Relaxed structures from a DFT study of C2H2 adsorbed on Al-terminated θ-CuAl2(001) precovered with 13.7 O per nm²

They can include metastable forms and reference structures, such as a clean host or a free molecule. Learned potentials proposed many of the starting structures, and made any amorphous part.

A slab (Al64C2Cu24H2O20), relaxed in rev-vdW-DF2 with the first 48 atoms held:
112
Lattice="12.0884 0 0 0 12.0884 0 0 0 25" pbc="T T F"
Al 3.979 0.957 6
Al 10.023 0.957 6
Al 0.957 2.065 6
Al 7.001 2.065 6
Al 5.088 3.979 6
Al 11.132 3.979 6
Al 2.065 5.088 6
Al 8.11 5.088 6
Al 3.979 7.001 6
Al 10.023 7.001 6
Al 0.957 8.11 6
Al 7.001 8.11 6
Al 5.088 10.023 6
Al 11.132 10.023 6
Al 2.065 11.132 6
Al 8.11 11.132 6
Cu 0 0 7.218
Cu 6.044 0 7.218
Cu 3.022 3.022 7.218
Cu 9.066 3.022 7.218
Cu 0 6.044 7.218
Cu 6.044 6.044 7.218
Cu 3.022 9.066 7.218
Cu 9.066 9.066 7.218
Al 2.065 0.957 8.435
Al 8.11 0.957 8.435
Al 5.088 2.065 8.435
Al 11.132 2.065 8.435
Al 0.957 3.979 8.435
Al 7.001 3.979 8.435
Al 3.979 5.088 8.435
Al 10.023 5.088 8.435
Al 2.065 7.001 8.435
Al 8.11 7.001 8.435
Al 5.088 8.11 8.435
Al 11.132 8.11 8.435
Al 0.957 10.023 8.435
Al 7.001 10.023 8.435
Al 3.979 11.132 8.435
Al 10.023 11.132 8.435
Cu 0 0 9.653
Cu 6.044 0 9.653
Cu 3.022 3.022 9.653
Cu 9.066 3.022 9.653
Cu 0 6.044 9.653
Cu 6.044 6.044 9.653
Cu 3.022 9.066 9.653
Cu 9.066 9.066 9.653
Al 3.997 1.017 10.738
Al 11.155 3.936 10.69
Al 6.919 8.18 10.72
Al 5.074 4.004 10.844
Al 3.935 7.085 10.815
Al 2.087 11.201 10.773
Al 10.063 0.922 10.879
Al 1.023 2.123 10.885
Al 7.053 2.068 10.914
Al 8.045 4.988 10.919
Al 2.087 5.094 10.899
Al 9.982 6.989 10.853
Al 0.938 8.16 10.865
Al 4.989 10.08 10.858
Al 8.092 11.008 10.983
Al 11.055 10.027 11.425
Cu 6.064 0.045 12.016
Cu 12.039 5.983 12.016
Cu 6.09 6.163 11.983
Cu 2.947 9.213 12.029
Cu 0.17 0.265 12.1
Cu 9.129 2.98 12.065
Cu 3.043 3.216 12.115
Cu 8.812 8.81 12.129
O 11.658 10.547 13.2
Al 8.309 0.71 13.732
Al 1.933 1.071 13.748
Al 11.216 1.913 13.726
Al 7.274 3.812 13.679
Al 4.199 4.974 13.672
O 5.219 6.418 13.69
Al 1.277 9.843 13.7
Al 4.098 10.798 13.654
O 5.202 0.131 13.822
O 3.42 2.054 13.843
O 12.009 5.188 13.822
Al 5.229 1.912 13.944
O 10.107 3.305 13.883
Al 1.371 4.182 13.865
Al 7.249 9.621 13.907
O 5.479 3.747 14.13
Al 10.243 5.086 14.127
Al 8.427 7.094 14.062
O 5.43 9.628 14.122
O 8.313 5.233 14.175
O 2.357 11.387 14.246
O 10.092 0.597 14.334
O 7.169 2.009 14.263
O 8.246 11.063 14.331
O 0.783 2.47 14.37
Al 10.152 10.825 14.367
O 2.634 5.324 14.526
O 10.119 6.852 14.645
Al 5.254 7.896 14.681
O 0.942 8.335 14.659
O 7.125 8.015 14.881
Al 2.204 7.069 15.413
O 3.765 7.819 15.52
Al 11.33 8.037 15.475
O 10.508 9.577 15.465
C 1.12 6.531 16.952
C 11.941 7.015 17.03
H 1.49 5.876 17.76
H 11.323 6.735 17.9

A slab (Al64C2Cu24H2O20), relaxed in rev-vdW-DF2 with the first 48 atoms held:
112
Lattice="12.0884 0 0 0 12.0884 0 0 0 25" pbc="T T F"
Al 3.979 0.957 6
Al 10.023 0.957 6
Al 0.957 2.065 6
Al 7.001 2.065 6
Al 5.088 3.979 6
Al 11.132 3.979 6
Al 2.065 5.088 6
Al 8.11 5.088 6
Al 3.979 7.001 6
Al 10.023 7.001 6
Al 0.957 8.11 6
Al 7.001 8.11 6
Al 5.088 10.023 6
Al 11.132 10.023 6
Al 2.065 11.132 6
Al 8.11 11.132 6
Cu 0 0 7.218
Cu 6.044 0 7.218
Cu 3.022 3.022 7.218
Cu 9.066 3.022 7.218
Cu 0 6.044 7.218
Cu 6.044 6.044 7.218
Cu 3.022 9.066 7.218
Cu 9.066 9.066 7.218
Al 2.065 0.957 8.435
Al 8.11 0.957 8.435
Al 5.088 2.065 8.435
Al 11.132 2.065 8.435
Al 0.957 3.979 8.435
Al 7.001 3.979 8.435
Al 3.979 5.088 8.435
Al 10.023 5.088 8.435
Al 2.065 7.001 8.435
Al 8.11 7.001 8.435
Al 5.088 8.11 8.435
Al 11.132 8.11 8.435
Al 0.957 10.023 8.435
Al 7.001 10.023 8.435
Al 3.979 11.132 8.435
Al 10.023 11.132 8.435
Cu 0 0 9.653
Cu 6.044 0 9.653
Cu 3.022 3.022 9.653
Cu 9.066 3.022 9.653
Cu 0 6.044 9.653
Cu 6.044 6.044 9.653
Cu 3.022 9.066 9.653
Cu 9.066 9.066 9.653
Al 0.71 2.189 10.655
Al 5.099 3.909 10.706
Al 11.136 10.035 10.735
Al 4.099 0.868 10.797
Al 10.015 1.008 10.838
Al 3.862 6.997 10.78
Al 10.052 7.092 10.845
Al 0.993 8.185 10.767
Al 8.064 11.2 10.823
Al 6.977 1.951 10.934
Al 8.106 5.098 10.923
Al 5.141 9.901 10.869
Al 2.049 11.148 10.882
Al 7.103 7.94 10.963
Al 2.07 4.976 11.137
Al 11.045 4.216 11.157
Cu 12.064 0.039 11.945
Cu 2.722 2.385 12.026
Cu 5.862 5.999 12.028
Cu 2.999 9.166 12.007
Cu 8.997 9.233 11.992
Cu 8.874 2.973 12.061
Cu 0.038 6.5 12.158
Cu 6.003 11.89 12.156
O 2.222 4.335 12.945
O 11.361 4.718 13.046
Al 4.831 1.654 13.617
Al 6.78 3.547 13.617
Al 1.46 7.902 13.593
Al 10.657 8.006 13.633
O 4.936 3.519 13.704
Al 9.578 4.799 13.746
O 4.66 6.225 13.723
Al 7.666 6.784 13.686
Al 10.711 1.525 13.826
Al 7.54 0.459 13.944
O 9.52 9.373 13.859
O 11.896 12.03 13.888
O 3.112 1.396 14.021
O 9.681 3.022 14.016
Al 0.699 4.029 13.99
Al 6.4 9.978 13.986
Al 3.683 4.77 14.059
O 9.5 6.634 14.103
O 9.323 0.402 14.201
Al 1.473 0.774 14.154
O 0.335 2.261 14.233
O 7.693 4.976 14.229
Al 4.617 7.923 14.204
O 6.539 8.121 14.25
Al 3.036 10.025 14.283
O 6.584 1.886 14.432
O 0.078 8.843 14.356
O 4.755 9.781 14.667
O 2.838 8.195 14.752
Al 9.354 10.799 14.92
Al 0.044 10.544 14.963
O 7.534 10.96 14.963
O 1.803 11.139 14.999
C 1.307 4.836 15.66
C 2.663 4.951 15.729
O 10.735 10.708 15.959
H 0.715 5.036 16.569
H 3.109 5.248 16.694

A slab (Al64C2Cu24H2O20), relaxed in rev-vdW-DF2 with the first 48 atoms held:
112
Lattice="12.0884 0 0 0 12.0884 0 0 0 25" pbc="T T F"
Al 3.979 0.957 6
Al 10.023 0.957 6
Al 0.957 2.065 6
Al 7.001 2.065 6
Al 5.088 3.979 6
Al 11.132 3.979 6
Al 2.065 5.088 6
Al 8.11 5.088 6
Al 3.979 7.001 6
Al 10.023 7.001 6
Al 0.957 8.11 6
Al 7.001 8.11 6
Al 5.088 10.023 6
Al 11.132 10.023 6
Al 2.065 11.132 6
Al 8.11 11.132 6
Cu 0 0 7.218
Cu 6.044 0 7.218
Cu 3.022 3.022 7.218
Cu 9.066 3.022 7.218
Cu 0 6.044 7.218
Cu 6.044 6.044 7.218
Cu 3.022 9.066 7.218
Cu 9.066 9.066 7.218
Al 2.065 0.957 8.435
Al 8.11 0.957 8.435
Al 5.088 2.065 8.435
Al 11.132 2.065 8.435
Al 0.957 3.979 8.435
Al 7.001 3.979 8.435
Al 3.979 5.088 8.435
Al 10.023 5.088 8.435
Al 2.065 7.001 8.435
Al 8.11 7.001 8.435
Al 5.088 8.11 8.435
Al 11.132 8.11 8.435
Al 0.957 10.023 8.435
Al 7.001 10.023 8.435
Al 3.979 11.132 8.435
Al 10.023 11.132 8.435
Cu 0 0 9.653
Cu 6.044 0 9.653
Cu 3.022 3.022 9.653
Cu 9.066 3.022 9.653
Cu 0 6.044 9.653
Cu 6.044 6.044 9.653
Cu 3.022 9.066 9.653
Cu 9.066 9.066 9.653
Al 0.754 8.221 10.598
Al 9.963 0.91 10.707
Al 9.874 6.931 10.682
Al 3.992 0.923 10.842
Al 0.826 2.091 10.802
Al 6.923 2.173 10.772
Al 11.056 4.079 10.848
Al 4.008 6.936 10.841
Al 6.91 8.242 10.778
Al 1.955 5.053 10.909
Al 11.006 10.155 10.906
Al 1.995 11.067 10.889
Al 7.95 4.976 11.018
Al 8.015 11.051 10.965
Al 4.945 4.125 11.189
Al 4.897 10.197 11.261
Cu 2.661 2.926 12.041
Cu 12.037 6.255 11.963
Cu 2.65 8.751 11.996
Cu 0.101 0.02 12.062
Cu 6.198 0.197 12.092
Cu 9.166 3.034 12.056
Cu 6.138 6.286 12.115
Cu 9.136 9.051 12.085
O 4.41 3.712 13.025
O 4.355 9.758 13.077
Al 5.181 2.057 13.424
Al 5.075 8.102 13.53
Al 10.205 5.088 13.559
Al 10.148 10.969 13.632
Al 2.095 0.99 13.723
Al 7.93 1.18 13.689
O 11.265 6.518 13.705
Al 7.825 7.271 13.725
O 1.667 8.426 13.725
Al 1.04 10.085 13.65
O 11.218 0.297 13.821
O 9.395 2.188 13.908
Al 1.184 3.87 13.856
O 9.251 8.29 14.003
Al 11.189 2.051 14.09
O 11.438 3.882 14.135
Al 7.027 4.421 14.125
O 3.877 1.068 14.192
O 6.776 2.581 14.19
Al 4.203 5.253 14.177
O 6.669 8.668 14.237
O 11.429 9.791 14.216
Al 6.919 10.503 14.189
Al 4.125 11.296 14.207
O 8.534 5.493 14.268
O 2.256 11.286 14.294
O 8.487 11.491 14.311
O 2.339 5.155 14.445
O 0.954 2.123 14.535
O 3.938 7.082 14.479
Al 10.945 8.049 14.594
Al 2.128 7.045 14.782
O 5.679 4.981 15.046
O 5.58 11.09 15.116
C 11.791 7.663 16.341
C 1.005 7.266 16.388
H 11.268 7.754 17.308
H 1.429 7.063 17.386

A slab (Al64C2Cu24H2O20), relaxed in rev-vdW-DF2 with the first 48 atoms held:
112
Lattice="12.0884 0 0 0 12.0884 0 0 0 25" pbc="T T F"
Al 3.979 0.957 6
Al 10.023 0.957 6
Al 0.957 2.065 6
Al 7.001 2.065 6
Al 5.088 3.979 6
Al 11.132 3.979 6
Al 2.065 5.088 6
Al 8.11 5.088 6
Al 3.979 7.001 6
Al 10.023 7.001 6
Al 0.957 8.11 6
Al 7.001 8.11 6
Al 5.088 10.023 6
Al 11.132 10.023 6
Al 2.065 11.132 6
Al 8.11 11.132 6
Cu 0 0 7.218
Cu 6.044 0 7.218
Cu 3.022 3.022 7.218
Cu 9.066 3.022 7.218
Cu 0 6.044 7.218
Cu 6.044 6.044 7.218
Cu 3.022 9.066 7.218
Cu 9.066 9.066 7.218
Al 2.065 0.957 8.435
Al 8.11 0.957 8.435
Al 5.088 2.065 8.435
Al 11.132 2.065 8.435
Al 0.957 3.979 8.435
Al 7.001 3.979 8.435
Al 3.979 5.088 8.435
Al 10.023 5.088 8.435
Al 2.065 7.001 8.435
Al 8.11 7.001 8.435
Al 5.088 8.11 8.435
Al 11.132 8.11 8.435
Al 0.957 10.023 8.435
Al 7.001 10.023 8.435
Al 3.979 11.132 8.435
Al 10.023 11.132 8.435
Cu 0 0 9.653
Cu 6.044 0 9.653
Cu 3.022 3.022 9.653
Cu 9.066 3.022 9.653
Cu 0 6.044 9.653
Cu 6.044 6.044 9.653
Cu 3.022 9.066 9.653
Cu 9.066 9.066 9.653
Al 9.936 6.986 10.706
Al 0.914 8.177 10.72
Al 0.918 2.134 10.768
Al 6.874 2.206 10.821
Al 11.072 4.051 10.828
Al 3.976 6.923 10.812
Al 5.058 10.035 10.786
Al 3.926 0.911 10.897
Al 9.972 0.997 10.902
Al 7.99 5.091 10.933
Al 7.025 8.137 10.877
Al 11.089 10.121 10.882
Al 2.031 10.979 10.901
Al 7.992 10.971 10.878
Al 4.902 4.154 11.029
Al 1.977 4.985 10.951
Cu 0.199 0.076 12.003
Cu 6.036 0.097 12.023
Cu 12.058 6.209 11.966
Cu 2.912 2.877 12.096
Cu 9.05 3.302 12.075
Cu 6.076 6.236 12.138
Cu 3.014 8.847 12.062
Cu 9.149 9.158 12.11
O 9.339 1.315 12.537
O 4.356 9.497 13.613
Al 10.553 10.965 13.63
Al 10.308 4.849 13.659
Al 4.282 5.188 13.742
O 11.307 6.337 13.724
Al 1.369 9.991 13.667
O 11.644 0.29 13.837
Al 5.54 2.106 13.787
Al 7.392 4.099 13.775
Al 8.039 7.173 13.79
Al 5.271 8.009 13.771
O 1.886 8.29 13.785
Al 7.564 10.236 13.813
Al 2.517 1.119 13.936
Al 1.414 3.746 13.87
Al 4.403 11.236 13.944
O 6.208 11.386 13.913
O 9.456 8.244 14.004
O 11.684 3.694 14.089
Al 8.79 1.171 14.241
O 5.534 3.929 14.22
O 11.732 9.703 14.167
O 2.504 11.366 14.157
O 7.298 2.216 14.296
O 2.481 5.13 14.313
O 8.554 5.46 14.363
O 6.907 8.564 14.371
O 8.918 11.371 14.366
O 4.28 0.996 14.453
Al 11.172 7.95 14.541
Al 11.57 1.919 14.618
O 4.235 6.827 14.653
O 1.326 2.111 14.837
Al 2.383 6.939 14.858
O 9.982 1.865 15.291
C 12.005 7.564 16.303
C 1.21 7.151 16.427
H 11.427 7.641 17.241
H 1.565 6.927 17.447

A slab (Al64C2Cu24H2O20), relaxed in rev-vdW-DF2 with the first 48 atoms held:
112
Lattice="12.0884 0 0 0 12.0884 0 0 0 25" pbc="T T F"
Al 3.979 0.957 6
Al 10.023 0.957 6
Al 0.957 2.065 6
Al 7.001 2.065 6
Al 5.088 3.979 6
Al 11.132 3.979 6
Al 2.065 5.088 6
Al 8.11 5.088 6
Al 3.979 7.001 6
Al 10.023 7.001 6
Al 0.957 8.11 6
Al 7.001 8.11 6
Al 5.088 10.023 6
Al 11.132 10.023 6
Al 2.065 11.132 6
Al 8.11 11.132 6
Cu 0 0 7.218
Cu 6.044 0 7.218
Cu 3.022 3.022 7.218
Cu 9.066 3.022 7.218
Cu 0 6.044 7.218
Cu 6.044 6.044 7.218
Cu 3.022 9.066 7.218
Cu 9.066 9.066 7.218
Al 2.065 0.957 8.435
Al 8.11 0.957 8.435
Al 5.088 2.065 8.435
Al 11.132 2.065 8.435
Al 0.957 3.979 8.435
Al 7.001 3.979 8.435
Al 3.979 5.088 8.435
Al 10.023 5.088 8.435
Al 2.065 7.001 8.435
Al 8.11 7.001 8.435
Al 5.088 8.11 8.435
Al 11.132 8.11 8.435
Al 0.957 10.023 8.435
Al 7.001 10.023 8.435
Al 3.979 11.132 8.435
Al 10.023 11.132 8.435
Cu 0 0 9.653
Cu 6.044 0 9.653
Cu 3.022 3.022 9.653
Cu 9.066 3.022 9.653
Cu 0 6.044 9.653
Cu 6.044 6.044 9.653
Cu 3.022 9.066 9.653
Cu 9.066 9.066 9.653
Al 4.001 0.839 10.707
Al 5.119 3.857 10.742
Al 3.871 6.95 10.666
Al 0.967 8.207 10.731
Al 0.832 2.088 10.762
Al 10.044 7.124 10.828
Al 5.152 9.872 10.817
Al 8.159 11.232 10.768
Al 10.094 1.046 10.875
Al 8.124 5.127 10.857
Al 7.098 7.936 10.939
Al 11.104 10.123 10.861
Al 6.997 1.887 10.98
Al 1.995 11.107 10.995
Al 11.115 4.143 11.081
Al 2.054 5.027 11.095
Cu 2.97 2.596 12.009
Cu 8.855 3.034 12.016
Cu 5.856 5.992 11.999
Cu 3.099 9.131 12.027
Cu 8.924 9.233 12.008
Cu 12.039 0.027 12.128
Cu 12.079 6.498 12.083
Cu 6.21 11.714 12.139
O 2.236 4.511 12.92
O 11.358 4.729 12.965
Al 10.652 1.741 13.631
Al 6.764 3.65 13.594
Al 7.74 6.868 13.623
Al 1.362 7.688 13.587
Al 10.68 8.073 13.571
O 4.738 0.159 13.651
Al 9.587 4.904 13.657
O 4.796 6.312 13.689
Al 1.493 1.055 13.786
Al 3.626 10.874 13.791
Al 7.593 0.553 13.934
Al 0.707 4.102 13.941
O 2.958 8.262 13.949
O 9.54 9.42 13.875
Al 4.712 1.879 14.015
O 9.582 3.156 13.961
O 4.963 3.695 13.969
Al 4.748 8.044 14.028
O 9.375 0.564 14.117
O 2.933 2.038 14.057
Al 3.685 4.963 14.058
O 7.709 5.087 14.133
O 9.559 6.701 14.08
Al 6.639 9.985 14.087
O 0.218 2.342 14.214
O 0.164 8.852 14.241
O 6.669 8.159 14.274
Al 0.317 10.672 14.317
O 6.594 1.972 14.381
O 1.998 11.433 14.493
O 4.885 9.799 14.56
Al 9.564 10.971 14.76
O 7.711 11.078 15.01
O 11.152 11.102 15.434
C 1.221 5.113 15.544
C 2.562 5.362 15.635
H 0.58 5.367 16.405
H 2.94 5.815 16.568

A slab (Al64C2Cu24H2O20), relaxed in rev-vdW-DF2 with the first 48 atoms held:
112
Lattice="12.0884 0 0 0 12.0884 0 0 0 25" pbc="T T F"
Al 3.979 0.957 6
Al 10.023 0.957 6
Al 0.957 2.065 6
Al 7.001 2.065 6
Al 5.088 3.979 6
Al 11.132 3.979 6
Al 2.065 5.088 6
Al 8.11 5.088 6
Al 3.979 7.001 6
Al 10.023 7.001 6
Al 0.957 8.11 6
Al 7.001 8.11 6
Al 5.088 10.023 6
Al 11.132 10.023 6
Al 2.065 11.132 6
Al 8.11 11.132 6
Cu 0 0 7.218
Cu 6.044 0 7.218
Cu 3.022 3.022 7.218
Cu 9.066 3.022 7.218
Cu 0 6.044 7.218
Cu 6.044 6.044 7.218
Cu 3.022 9.066 7.218
Cu 9.066 9.066 7.218
Al 2.065 0.957 8.435
Al 8.11 0.957 8.435
Al 5.088 2.065 8.435
Al 11.132 2.065 8.435
Al 0.957 3.979 8.435
Al 7.001 3.979 8.435
Al 3.979 5.088 8.435
Al 10.023 5.088 8.435
Al 2.065 7.001 8.435
Al 8.11 7.001 8.435
Al 5.088 8.11 8.435
Al 11.132 8.11 8.435
Al 0.957 10.023 8.435
Al 7.001 10.023 8.435
Al 3.979 11.132 8.435
Al 10.023 11.132 8.435
Cu 0 0 9.653
Cu 6.044 0 9.653
Cu 3.022 3.022 9.653
Cu 9.066 3.022 9.653
Cu 0 6.044 9.653
Cu 6.044 6.044 9.653
Cu 3.022 9.066 9.653
Cu 9.066 9.066 9.653
Al 6.824 8.299 10.539
Al 3.928 0.995 10.73
Al 6.934 2.172 10.729
Al 11.084 3.849 10.808
Al 2.121 5.068 10.829
Al 9.966 6.825 10.84
Al 2.087 11.097 10.811
Al 9.935 0.832 10.871
Al 5.094 4.173 10.868
Al 8.044 4.887 10.945
Al 4.005 7.091 10.861
Al 4.979 10.213 10.907
Al 8.009 10.932 10.999
Al 10.86 9.867 11.109
Al 1.033 2.066 11.193
Al 1.131 7.88 11.212
Cu 6.08 0.235 11.968
Cu 9.002 2.815 12.046
Cu 6.359 6.422 11.971
Cu 8.685 8.658 12.043
Cu 12.017 11.838 12.004
Cu 0.056 5.665 12.063
Cu 3.153 9.142 12.128
Cu 3.267 3.308 12.165
O 11.858 8.721 12.201
O 0.928 1.75 13.056
Al 4.61 5.266 13.551
Al 1.665 4.776 13.676
Al 1.704 10.286 13.75
Al 4.595 10.972 13.667
Al 7.617 3.934 13.802
Al 10.48 5.185 13.827
O 5.708 6.652 13.796
O 5.591 0.364 13.857
Al 8.741 1.2 13.942
O 3.755 2.246 13.853
O 0.223 11.244 13.9
Al 5.552 2.129 14.042
Al 11.55 8.402 14.033
Al 7.807 9.88 13.99
O 5.785 3.972 14.072
Al 8.73 7.227 14.114
O 5.973 9.891 14.139
Al 2.339 1.242 14.205
O 8.615 5.389 14.209
O 3.004 5.931 14.213
O 8.66 11.472 14.219
Al 2.86 7.775 14.291
Al 10.555 11.254 14.349
O 2.919 11.583 14.283
Al 11.765 2.22 14.364
O 10.551 6.944 14.39
O 10.487 0.982 14.626
O 7.397 2.231 14.589
O 10.915 3.701 14.574
O 1.222 8.617 14.554
Al 5.754 8.183 14.71
O 10.429 9.563 14.71
O 7.589 8.265 15.039
C 1.398 3.61 15.378
O 4.138 8.278 15.352
C 1.394 2.259 15.678
H 1.238 4.296 16.235
H 1.248 1.984 16.733

A slab (Al64Cu24O20), relaxed in rev-vdW-DF2 with the first 48 atoms held:
108
Lattice="12.0884 0 0 0 12.0884 0 0 0 25" pbc="T T F"
Al 3.979 0.957 6
Al 10.023 0.957 6
Al 0.957 2.065 6
Al 7.001 2.065 6
Al 5.088 3.979 6
Al 11.132 3.979 6
Al 2.065 5.088 6
Al 8.11 5.088 6
Al 3.979 7.001 6
Al 10.023 7.001 6
Al 0.957 8.11 6
Al 7.001 8.11 6
Al 5.088 10.023 6
Al 11.132 10.023 6
Al 2.065 11.132 6
Al 8.11 11.132 6
Cu 0 0 7.218
Cu 6.044 0 7.218
Cu 3.022 3.022 7.218
Cu 9.066 3.022 7.218
Cu 0 6.044 7.218
Cu 6.044 6.044 7.218
Cu 3.022 9.066 7.218
Cu 9.066 9.066 7.218
Al 2.065 0.957 8.435
Al 8.11 0.957 8.435
Al 5.088 2.065 8.435
Al 11.132 2.065 8.435
Al 0.957 3.979 8.435
Al 7.001 3.979 8.435
Al 3.979 5.088 8.435
Al 10.023 5.088 8.435
Al 2.065 7.001 8.435
Al 8.11 7.001 8.435
Al 5.088 8.11 8.435
Al 11.132 8.11 8.435
Al 0.957 10.023 8.435
Al 7.001 10.023 8.435
Al 3.979 11.132 8.435
Al 10.023 11.132 8.435
Cu 0 0 9.653
Cu 6.044 0 9.653
Cu 3.022 3.022 9.653
Cu 9.066 3.022 9.653
Cu 0 6.044 9.653
Cu 6.044 6.044 9.653
Cu 3.022 9.066 9.653
Cu 9.066 9.066 9.653
Al 2.139 5.151 10.643
Al 6.847 8.265 10.594
Al 6.881 2.224 10.659
Al 9.934 6.83 10.805
Al 2.133 11.143 10.809
Al 9.953 0.845 10.877
Al 3.975 1.098 10.893
Al 1.024 2.098 10.946
Al 4.022 7.148 10.91
Al 5.027 10.234 10.919
Al 10.981 3.879 10.968
Al 4.967 4.183 10.97
Al 8.001 4.872 10.97
Al 8.043 10.928 10.995
Al 10.937 9.954 11.068
Al 1.148 7.939 11.205
Cu 6.186 0.282 11.965
Cu 0.037 5.731 12.03
Cu 6.232 6.339 11.984
Cu 8.773 8.683 12.034
Cu 0.033 12.068 12.002
Cu 8.906 2.746 12.077
Cu 3.186 9.22 12.127
Cu 3.032 3.192 12.175
O 11.896 8.8 12.189
Al 1.832 4.918 13.361
Al 4.673 5.15 13.695
Al 4.743 11.017 13.712
O 5.644 0.498 13.805
Al 1.785 10.415 13.772
O 0.272 11.356 13.828
Al 7.7 3.874 13.897
O 5.788 6.555 13.872
Al 8.796 1.22 14.048
Al 10.668 5.159 13.965
Al 11.632 8.459 14.023
Al 7.945 9.866 13.999
Al 8.832 7.168 14.061
O 5.869 3.86 14.176
O 8.774 5.317 14.243
O 3.054 5.978 14.196
O 6.109 9.921 14.167
O 8.757 11.487 14.228
Al 2.929 7.84 14.266
O 10.662 6.966 14.37
Al 10.646 11.31 14.399
O 1.301 8.717 14.536
O 3.099 11.544 14.454
Al 5.734 2.069 14.676
Al 5.855 8.168 14.676
O 10.538 9.618 14.742
O 10.503 1.027 14.804
Al 2.863 1.194 14.95
O 7.569 2.23 14.9
Al 11.801 2.22 14.905
O 11.297 3.84 14.897
O 7.693 8.219 14.987
O 1.27 1.688 15.29
O 4.235 8.32 15.296
O 4.251 1.97 15.563
